Relaxed crystal structures

SrReN3 (R3m), relaxed in r2SCAN:
{"group": "R3m", "cell": {"a": 5.645, "c": 7.043}, "sites": [["Sr", "3a", 0, 0, 0], ["Re", "3a", 0, 0, 0.5214], ["N", "9b", 0.5012, 0.4988, 0.9647]]}

SrRe2N4 (Cmm2), relaxed in r2SCAN:
{"group": "Cmm2", "cell": {"a": 5.657, "b": 12.833, "c": 4.905}, "sites": [["Sr", "2a", 0, 0, 0.03], ["Sr", "2b", 0, 0.5, 0.6261], ["Re", "4e", 0, 0.2514, -0.0082], ["Re", "4c", 0.25, 0.25, 0.4905], ["N", "4e", 0, 0.1544, 0.3279], ["N", "4e", 0, 0.3475, 0.3203], ["N", "8f", 0.2484, 0.1524, 0.8247]]}

SrTc2N4 (Cmm2), relaxed in r2SCAN:
{"group": "Cmm2", "cell": {"a": 5.63, "b": 12.787, "c": 4.883}, "sites": [["Sr", "2a", 0, 0, 0.03], ["Sr", "2b", 0, 0.5, 0.6252], ["Tc", "4e", 0, 0.2513, -0.0088], ["Tc", "4c", 0.25, 0.25, 0.4899], ["N", "4e", 0, 0.1547, 0.3283], ["N", "4e", 0, 0.3473, 0.3185], ["N", "8f", 0.2484, 0.1525, 0.8242]]}
